Relaxed structures: Pm-3m LaPd3(100) on P42/mnm MoO2(100)

7 cells of LaPd3(100) on 9 of MoO2(100), with [021] along [01-3]; the film is strained by +1.4% and −3.8% in the plane and +1.3% along its normal. The learned potential PET-MAD placed the film on the substrate, for up to three pairs of terminations. DFT then relaxed up to 6 Å on each side of the interface, with the rest of the substrate held and the rest of the film rigid, and the same atoms of each slab alone.

The interface (21 La, 45 Mo, 90 O and 63 Pd atoms), relaxed in r2SCAN+rVV10:
219
Lattice="8.1171 4.912 0 -8.1171 9.8239 0 0 0 38.4" pbc="T T F"
O -4.064 5.083 6.797
O -1.359 5.083 6.797
O 1.347 5.083 6.797
O 4.053 5.084 6.797
O 6.758 5.084 6.797
O -6.77 9.995 6.797
O -4.064 9.995 6.797
O -1.359 9.995 6.797
O 1.347 9.995 6.797
Mo -0.004 0.019 8.137
Mo -2.71 4.931 8.137
Mo -0.004 4.931 8.137
Mo 2.702 4.931 8.137
Mo 5.407 4.931 8.137
Mo -5.415 9.843 8.137
Mo -2.71 9.843 8.137
Mo -0.004 9.843 8.137
Mo 2.702 9.843 8.137
O -1.354 3.776 9.009
O 1.352 3.776 9.009
O 4.057 3.776 9.009
O -6.766 8.688 9.009
O -4.06 8.688 9.009
O -1.354 8.688 9.009
O 1.352 8.688 9.009
O 4.057 8.688 9.009
O -1.354 13.6 9.009
O 0.001 1.397 9.38
O -2.705 6.309 9.38
O 0.001 6.309 9.38
O 2.706 6.309 9.38
O 5.412 6.309 9.38
O -5.411 11.221 9.38
O -2.705 11.221 9.38
O 0.001 11.221 9.38
O 2.706 11.221 9.38
Mo -1.354 2.443 10.553
Mo 1.352 2.443 10.553
Mo -4.059 7.355 10.553
Mo -1.354 7.355 10.553
Mo 1.352 7.355 10.553
Mo 4.058 7.355 10.553
Mo -4.059 12.267 10.553
Mo -1.354 12.267 10.553
Mo 1.352 12.267 10.553
O -2.707 3.531 11.557
O -0.001 3.531 11.557
O 2.705 3.531 11.557
O 5.411 3.531 11.557
O -5.412 8.443 11.557
O -2.706 8.443 11.557
O -0.001 8.443 11.557
O 2.705 8.443 11.557
O -0.001 13.355 11.557
O 1.353 1.068 11.878
O -4.058 5.98 11.878
O -1.353 5.98 11.878
O 1.353 5.98 11.878
O 4.059 5.98 11.878
O 6.764 5.98 11.878
O -4.058 10.892 11.878
O -1.353 10.892 11.878
O 1.353 10.892 11.878
Mo 0 0 12.97
Mo -2.706 4.912 12.97
Mo 0 4.912 12.97
Mo 2.706 4.912 12.97
Mo 5.411 4.912 12.97
Mo -5.411 9.824 12.97
Mo -2.706 9.824 12.97
Mo 0 9.824 12.97
Mo 2.706 9.824 12.97
O -1.375 3.822 14.038
O 4.058 3.844 14.019
O 1.352 3.85 14.038
O -6.755 8.763 14.031
O -4.081 8.761 14.023
O -1.331 8.762 14.028
O 4.074 8.759 14.045
O -1.361 13.675 14.034
O 1.329 8.755 14.052
O -0.017 6.249 14.347
O 5.422 6.247 14.346
O -2.72 11.183 14.327
O 2.719 11.183 14.321
O -0.011 1.388 14.388
O 2.696 6.337 14.418
O -2.708 6.363 14.432
O -5.408 11.22 14.382
O -0.003 11.272 14.405
Mo -1.429 2.428 15.416
Mo 1.357 2.491 15.388
Mo -4.177 7.417 15.407
Mo -1.236 7.407 15.405
Mo 1.215 7.351 15.428
Mo 4.194 7.362 15.404
Mo -3.994 12.309 15.392
Mo -1.493 12.307 15.383
Mo 1.499 12.295 15.382
O -0.022 3.533 16.515
O 2.747 3.535 16.5
O 2.698 8.341 16.517
O -2.718 8.419 16.451
O 0.003 13.241 16.502
O -2.679 3.556 16.566
O 5.395 3.6 16.556
O -5.42 8.51 16.567
O -0.008 8.482 16.58
O 1.316 1.143 16.884
O 4.071 6.035 16.856
O -4.108 6.054 16.927
O -4.021 10.937 16.866
O -1.415 10.941 16.861
O 1.384 10.928 16.863
O 1.308 5.965 16.951
O -1.364 6.127 16.96
O 6.777 5.992 17.055
Mo 2.711 9.745 17.725
Mo 0.047 14.599 17.711
Mo -0.099 4.846 17.775
Mo -2.714 4.946 17.808
Mo -2.709 9.8 17.821
Mo -5.415 9.918 17.838
Mo -0.035 9.887 17.804
Mo 2.83 4.842 17.854
Mo 5.219 4.865 17.961
O 1.285 4.149 18.956
O 6.788 4.193 19.089
O 4.039 9.5 19.214
O 1.412 9.713 19.169
O 4.008 3.85 19.258
O -1.35 4.844 19.306
O -6.867 9.72 19.269
O -4.041 10.074 19.308
O -1.379 10.154 19.323
La -2.783 12.087 20.486
La -0.521 0.646 21.031
La 4.011 7.926 21.03
La -5.244 8.694 21.023
La 1.828 4.213 21.183
La -1.694 6.367 21.183
La 0.457 9.88 21.243
Pd 4.658 5.117 21.305
Pd -1.169 3.511 21.456
Pd -4.635 5.846 21.486
Pd -2.349 9.16 21.539
Pd 1.17 7.063 21.633
Pd 0.019 12.638 21.735
Pd 2.359 1.546 21.802
Pd 3.672 3.298 23.32
Pd 6.319 3.986 23.289
Pd -2.907 4.644 23.348
Pd 5.76 6.739 23.269
Pd 0.454 2.527 23.413
Pd -0.033 5.305 23.375
Pd 2.98 6.041 23.386
Pd -3.479 7.465 23.373
Pd -0.616 8.143 23.444
Pd 2.373 8.874 23.355
Pd -6.968 9.549 23.418
Pd -3.991 10.254 23.409
Pd -1.284 10.962 23.399
Pd 1.832 11.658 23.436
La -0.611 0.77 25.489
Pd 2.307 1.492 25.473
Pd -1.169 3.584 25.508
La 1.753 4.277 25.467
Pd 4.642 4.999 25.515
Pd -4.626 5.691 25.521
La -1.746 6.387 25.515
Pd 1.17 7.09 25.474
La 4.07 7.799 25.493
La -5.2 8.513 25.512
Pd -2.312 9.201 25.538
La 0.586 9.912 25.495
La -2.898 12.019 25.512
Pd 0.003 12.711 25.477
Pd 0.581 2.536 27.583
Pd 3.482 3.238 27.581
Pd 6.379 3.939 27.583
Pd -2.897 4.641 27.583
Pd 0.004 5.343 27.581
Pd 2.901 6.044 27.583
Pd 5.801 6.747 27.581
Pd -3.475 7.449 27.581
Pd -0.578 8.149 27.583
Pd 2.323 8.852 27.581
Pd -6.954 9.554 27.581
Pd -4.057 10.255 27.583
Pd -1.156 10.957 27.581
Pd 1.741 11.658 27.583
Pd 2.322 1.486 29.666
Pd -1.157 3.591 29.666
Pd 4.641 4.994 29.666
Pd -4.636 5.696 29.666
Pd 1.162 7.099 29.666
Pd -2.317 9.205 29.666
Pd 0.003 12.713 29.666
La -0.576 0.782 29.764
La 1.743 4.29 29.764
La -1.736 6.396 29.764
La 4.062 7.799 29.764
La -5.214 8.501 29.764
La 0.584 9.904 29.764
La -2.895 12.009 29.764
Pd 0.582 2.539 31.714
Pd 3.482 3.241 31.726
Pd 6.38 3.942 31.714
Pd -2.897 4.644 31.714
Pd 0.003 5.346 31.726
Pd 2.901 6.047 31.714
Pd 5.801 6.75 31.726
Pd -3.476 7.452 31.726
Pd -0.578 8.152 31.714
Pd 2.322 8.855 31.726
Pd -6.955 9.557 31.726
Pd -4.057 10.258 31.714
Pd -1.157 10.96 31.726
Pd 1.741 11.661 31.714

The strained slab of Pm-3m LaPd3(100) alone (21 La and 63 Pd atoms), relaxed in r2SCAN+rVV10:
84
Lattice="8.1171 4.912 0 -8.1171 9.8239 0 0 0 24" pbc="T T F"
La -0.567 0.856 6.699
La 1.753 4.365 6.701
La -1.727 6.469 6.699
La 4.071 7.873 6.699
La -5.205 8.574 6.699
La 0.592 9.978 6.699
La -2.886 12.082 6.7
Pd 2.332 1.555 7.111
Pd -1.147 3.661 7.112
Pd 4.652 5.065 7.111
Pd -4.626 5.766 7.112
Pd 1.172 7.17 7.112
Pd -2.306 9.274 7.112
Pd 0.013 12.783 7.112
Pd 3.492 3.309 8.947
Pd 0.013 5.414 8.947
Pd 5.811 6.818 8.948
Pd -3.466 7.519 8.947
Pd 2.332 8.923 8.948
Pd -6.945 9.625 8.947
Pd -1.147 11.028 8.947
Pd 0.593 2.607 8.969
Pd 6.39 4.011 8.969
Pd -2.887 4.713 8.969
Pd 2.912 6.116 8.969
Pd -0.567 8.221 8.969
Pd -4.046 10.326 8.969
Pd 1.752 11.73 8.969
La -0.568 0.852 11.088
Pd 2.331 1.554 11.069
Pd -1.147 3.659 11.068
La 1.751 4.36 11.088
Pd 4.65 5.062 11.069
Pd -4.626 5.764 11.069
La -1.727 6.465 11.088
Pd 1.172 7.167 11.069
La 4.071 7.869 11.088
La -5.206 8.571 11.088
Pd -2.307 9.273 11.069
La 0.592 9.974 11.088
La -2.887 12.079 11.088
Pd 0.012 12.781 11.069
Pd 0.59 2.605 13.166
Pd 3.491 3.308 13.165
Pd 6.388 4.009 13.166
Pd -2.888 4.71 13.166
Pd 0.013 5.413 13.165
Pd 2.91 6.114 13.166
Pd 5.811 6.816 13.165
Pd -3.466 7.518 13.165
Pd -0.569 8.219 13.166
Pd 2.332 8.921 13.165
Pd -6.945 9.623 13.165
Pd -4.048 10.324 13.166
Pd -1.147 11.027 13.165
Pd 1.75 11.728 13.166
Pd 2.331 1.555 15.249
Pd -1.148 3.661 15.249
Pd 4.65 5.064 15.249
Pd -4.627 5.766 15.249
Pd 1.171 7.169 15.249
Pd -2.307 9.274 15.249
Pd 0.012 12.783 15.249
La -0.567 0.851 15.347
La 1.752 4.36 15.347
La -1.726 6.465 15.347
La 4.072 7.869 15.347
La -5.205 8.57 15.347
La 0.593 9.974 15.347
La -2.886 12.079 15.347
Pd 0.591 2.608 17.297
Pd 3.491 3.311 17.309
Pd 6.389 4.012 17.297
Pd -2.888 4.713 17.297
Pd 0.012 5.416 17.309
Pd 2.91 6.117 17.297
Pd 5.81 6.819 17.309
Pd -3.467 7.521 17.309
Pd -0.569 8.222 17.297
Pd 2.331 8.925 17.309
Pd -6.946 9.626 17.309
Pd -4.048 10.327 17.297
Pd -1.148 11.03 17.309
Pd 1.75 11.731 17.297

The interface (21 La, 45 Mo, 90 O and 63 Pd atoms), relaxed in r2SCAN+rVV10:
219
Lattice="8.1171 4.912 0 -8.1171 9.8239 0 0 0 38.4" pbc="T T F"
O -4.064 5.083 7.048
O -1.359 5.083 7.048
O 1.347 5.083 7.048
O 4.053 5.084 7.048
O 6.758 5.084 7.048
O -6.77 9.995 7.048
O -4.064 9.995 7.048
O -1.359 9.995 7.048
O 1.347 9.995 7.048
Mo -0.004 0.019 8.388
Mo -2.71 4.931 8.388
Mo -0.004 4.931 8.388
Mo 2.702 4.931 8.388
Mo 5.407 4.931 8.388
Mo -5.415 9.843 8.388
Mo -2.71 9.843 8.388
Mo -0.004 9.843 8.388
Mo 2.702 9.843 8.388
O -1.354 3.776 9.26
O 1.352 3.776 9.26
O 4.057 3.776 9.26
O -6.766 8.688 9.26
O -4.06 8.688 9.26
O -1.354 8.688 9.26
O 1.352 8.688 9.26
O 4.057 8.688 9.26
O -1.354 13.6 9.26
O 0.001 1.397 9.631
O -2.705 6.309 9.631
O 0.001 6.309 9.631
O 2.706 6.309 9.631
O 5.412 6.309 9.631
O -5.411 11.221 9.631
O -2.705 11.221 9.631
O 0.001 11.221 9.631
O 2.706 11.221 9.631
Mo -1.354 2.443 10.804
Mo 1.352 2.443 10.804
Mo -4.059 7.355 10.804
Mo -1.354 7.355 10.804
Mo 1.352 7.355 10.804
Mo 4.058 7.355 10.804
Mo -4.059 12.267 10.804
Mo -1.354 12.267 10.804
Mo 1.352 12.267 10.804
O -2.707 3.531 11.808
O -0.001 3.531 11.808
O 2.705 3.531 11.808
O 5.411 3.531 11.808
O -5.412 8.443 11.808
O -2.706 8.443 11.808
O -0.001 8.443 11.808
O 2.705 8.443 11.808
O -0.001 13.355 11.808
O 1.353 1.068 12.129
O -4.058 5.98 12.129
O -1.353 5.98 12.129
O 1.353 5.98 12.129
O 4.059 5.98 12.129
O 6.764 5.98 12.129
O -4.058 10.892 12.129
O -1.353 10.892 12.129
O 1.353 10.892 12.129
Mo 0 0 13.22
Mo -2.706 4.912 13.22
Mo 0 4.912 13.22
Mo 2.706 4.912 13.22
Mo 5.411 4.912 13.22
Mo -5.411 9.824 13.22
Mo -2.706 9.824 13.22
Mo 0 9.824 13.22
Mo 2.706 9.824 13.22
O 1.361 3.817 14.247
O -4.08 8.735 14.245
O -1.328 8.715 14.214
O 1.333 8.734 14.227
O 4.083 8.741 14.224
O -1.373 3.814 14.269
O 4.045 3.812 14.259
O -6.755 8.726 14.261
O -1.358 13.649 14.268
O 0.011 6.248 14.613
O 5.428 6.241 14.6
O -5.406 11.165 14.599
O -2.716 11.172 14.624
O 2.716 11.152 14.605
O -0.017 1.401 14.652
O -2.704 6.335 14.69
O 2.698 6.353 14.668
O -0.012 11.214 14.657
Mo 1.447 2.447 15.621
Mo -1.228 7.419 15.649
Mo 4.189 7.416 15.631
Mo -1.474 2.432 15.681
Mo 4.034 2.443 15.696
Mo -4.193 7.407 15.671
Mo 1.222 7.439 15.655
Mo 1.452 12.238 15.703
Mo -1.445 12.292 15.666
O -2.68 8.49 16.569
O 2.747 8.476 16.588
O -0.023 8.678 16.608
O 0.015 3.514 16.707
O 2.699 3.638 16.671
O 5.35 3.621 16.696
O -2.694 3.676 16.701
O -5.462 8.552 16.723
O 0.045 13.333 16.67
O 1.308 1.153 17.054
O 4.072 6.112 17.068
O -1.385 11.022 17.11
O -4.104 6.106 17.154
O -1.329 6.094 17.23
O 1.302 6.146 17.194
O -4.096 10.918 17.222
O 1.395 10.898 17.187
O 6.712 6.017 17.296
Mo 0.009 4.858 17.931
Mo 2.792 4.971 17.999
Mo -2.852 4.928 18.094
Mo 5.21 4.877 18.131
Mo -2.599 9.743 18.082
Mo 2.804 9.728 18.125
Mo -5.601 9.828 18.135
Mo 0.058 14.636 18.051
Mo -0.155 9.816 18.189
O 1.332 8.622 18.82
O -1.338 8.413 18.858
O -4.084 8.77 18.919
O 3.861 3.763 19.092
O 4.158 8.488 19.064
O -1.406 13.735 19.058
O -1.284 4.42 19.289
O 1.317 4.747 19.326
O -6.86 8.727 19.296
Pd 1.37 11.524 19.927
Pd -1.528 11.58 20.075
Pd 4.568 6.777 20.312
Pd 1.174 0.842 20.38
Pd -4.096 10.488 20.456
Pd -4.06 5.088 20.6
Pd -0.462 2.915 20.683
Pd 2.623 3.062 20.742
Pd -1.131 6.152 20.699
Pd 1.741 6.471 20.666
Pd -4.352 7.678 20.772
Pd -1.746 8.844 20.846
Pd 1.368 9.106 20.847
Pd 5.489 4.24 20.887
La -6.263 8.806 22.423
La 0.812 4.695 22.601
La 6.613 6.11 22.602
La -0.371 10.421 22.624
La 3.159 8.089 22.736
Pd -2.115 3.981 22.819
Pd 3.721 5.295 22.756
Pd 2.528 10.937 22.789
La -3.838 12.261 22.795
Pd 1.339 1.868 22.89
La -2.703 6.764 22.876
Pd 0.172 7.526 22.865
Pd -3.302 9.518 23.011
Pd -0.993 13.134 22.98
Pd 1.366 9.239 24.847
Pd -7.902 9.935 24.838
Pd 0.798 12.04 24.841
Pd -0.396 2.911 24.867
Pd 2.502 3.616 24.867
Pd 5.385 4.335 24.901
Pd -3.87 4.987 24.9
Pd -0.923 5.704 24.886
Pd 1.945 6.403 24.853
Pd 4.853 7.105 24.854
Pd -4.534 7.798 24.871
Pd -1.496 8.538 24.924
Pd -5.09 10.593 24.878
Pd -2.1 11.324 24.927
Pd 1.351 1.854 26.978
Pd -2.127 3.959 26.978
La 0.77 4.659 26.965
Pd 3.671 5.363 26.978
La 6.568 6.062 26.965
La -2.709 6.764 26.965
Pd 0.192 7.468 26.978
La 3.089 8.167 26.965
La -6.187 8.869 26.965
Pd -3.287 9.573 26.978
La -0.39 10.272 26.965
Pd 2.511 10.976 26.978
La -3.868 12.377 26.965
Pd -0.968 13.081 26.978
Pd -0.386 2.905 29.105
Pd 2.513 3.609 29.129
Pd 5.411 4.309 29.105
Pd -3.865 5.011 29.105
Pd -0.966 5.714 29.129
Pd 1.933 6.414 29.105
Pd 4.832 7.117 29.129
Pd -4.445 7.819 29.129
Pd -1.546 8.519 29.105
Pd 1.353 9.222 29.129
Pd -7.923 9.924 29.129
Pd -5.025 10.624 29.105
Pd -2.126 11.328 29.129
Pd 0.773 12.028 29.105
Pd 1.354 1.856 30.969
Pd -2.124 3.961 30.969
Pd 3.674 5.365 30.969
Pd 0.195 7.47 30.969
Pd -3.284 9.575 30.969
Pd 2.514 10.978 30.969
Pd -0.965 13.084 30.969
La 0.773 4.667 31.363
La 6.571 6.071 31.363
La -2.705 6.773 31.363
La 3.092 8.176 31.363
La -6.184 8.878 31.363
La -0.386 10.281 31.363
La -3.865 12.386 31.363

The strained slab of Pm-3m LaPd3(100) alone (21 La and 63 Pd atoms), relaxed in r2SCAN+rVV10:
84
Lattice="8.1171 4.912 0 -8.1171 9.8239 0 0 0 24" pbc="T T F"
Pd 1.07 1.103 6.553
Pd -0.402 6.38 6.65
Pd 3.477 9.988 6.633
Pd -4.252 10.578 6.615
Pd -0.541 3.422 6.728
Pd 2.382 3.412 6.726
Pd 4.813 4.673 6.655
Pd 2.442 6.215 6.693
Pd 4.934 7.528 6.72
Pd -4.46 7.827 6.71
Pd 1.001 8.694 6.685
Pd -1.889 8.985 6.662
Pd 1.12 11.501 6.689
Pd -1.74 11.988 6.716
La 6.656 6.014 8.435
La -2.651 6.637 8.478
La -6.227 8.903 8.547
La 0.842 4.708 8.74
La -0.412 10.257 8.701
La -3.831 12.357 8.703
La 3.072 8.178 8.752
Pd -2.096 3.91 8.971
Pd 3.734 5.379 9.037
Pd -3.311 9.485 8.977
Pd 2.535 11.024 9.001
Pd -0.925 13.105 9.036
Pd 1.38 1.899 9.05
Pd 0.188 7.483 9.062
Pd -0.38 2.903 10.948
Pd 5.46 4.326 10.944
Pd -3.826 5.021 10.928
Pd -0.979 5.708 10.922
Pd 4.896 7.115 10.925
Pd -4.428 7.806 10.9
Pd -1.572 8.505 10.943
Pd -7.904 9.944 10.895
Pd -5.003 10.603 10.939
Pd 2.56 3.614 10.959
Pd 1.963 6.422 10.979
Pd 1.365 9.245 10.955
Pd -2.116 11.313 10.951
Pd 0.807 12.048 10.95
Pd 1.378 1.857 13.023
Pd -2.101 3.962 13.023
La 0.796 4.662 13.009
Pd 3.697 5.366 13.023
La 6.594 6.065 13.009
La -2.682 6.767 13.009
Pd 0.218 7.471 13.023
La 3.115 8.17 13.009
La -6.161 8.872 13.009
Pd -3.261 9.576 13.023
La -0.363 10.275 13.009
Pd 2.537 10.979 13.023
La -3.842 12.38 13.009
Pd -0.941 13.084 13.023
Pd -0.36 2.908 15.149
Pd 5.438 4.312 15.149
Pd -3.839 5.013 15.149
Pd 1.959 6.417 15.149
Pd -1.52 8.522 15.149
Pd -4.998 10.627 15.149
Pd 0.799 12.031 15.149
Pd 2.539 3.612 15.174
Pd -0.94 5.717 15.174
Pd 4.858 7.12 15.174
Pd -4.418 7.822 15.174
Pd 1.38 9.225 15.174
Pd -7.897 9.927 15.174
Pd -2.099 11.331 15.174
Pd 1.381 1.859 17.014
Pd -2.098 3.964 17.014
Pd 3.7 5.368 17.014
Pd 0.221 7.473 17.014
Pd -3.258 9.578 17.014
Pd 2.54 10.981 17.014
Pd -0.939 13.086 17.014
La 0.8 4.67 17.408
La 6.598 6.074 17.408
La -2.679 6.776 17.408
La 3.119 8.179 17.408
La -6.158 8.881 17.408
La -0.36 10.284 17.408
La -3.839 12.389 17.408
